Relaxed crystal structures

Ag2CdGeTe3Se (P1), relaxed in r2SCAN+rVV10:
{"group": "P1", "cell": {"a": 6.313, "b": 6.289, "c": 7.478, "alpha": 114.07, "beta": 114.61, "gamma": 90.33}, "sites": [["Ag", "1a", 0, 0, 0], ["Ag", "1a", 0.2798, 0.7392, 0.4754], ["Cd", "1a", 0.7421, 0.2759, 0.4813], ["Ge", "1a", 0.4931, 0.4976, -0.0041], ["Se", "1a", 0.3754, 0.3775, 0.213], ["Te", "1a", 0.8613, 0.8544, 0.2476], ["Te", "1a", 0.1551, 0.6371, 0.7502], ["Te", "1a", 0.6231, 0.15, 0.7532]]}

Cu2CdSnTe2S2 (Fmm2), relaxed in r2SCAN+rVV10:
{"group": "Fmm2", "cell": {"a": 8.31, "b": 8.333, "c": 11.581}, "sites": [["Cu", "8b", 0.25, 0.25, 0], ["Cd", "4a", 0, 0, 0.2059], ["Sn", "4a", 0, 0, 0.7189], ["Te", "8c", 0, 0.247, 0.3694], ["S", "8d", 0.2372, 0, 0.5879]]}

Cu2CdSnTe2S2 (C2), relaxed in r2SCAN+rVV10:
{"group": "C2", "cell": {"a": 12.896, "b": 5.866, "c": 5.888, "beta": 116.08}, "sites": [["Cu", "4c", 0.2499, 0, 0.3026], ["Cd", "2a", 0, 0.4736, 0], ["Sn", "2b", 0, 0.0344, 0.5], ["Te", "4c", 0.146, 0.7599, 0.8901], ["S", "4c", 0.1372, 0.2509, 0.3914]]}
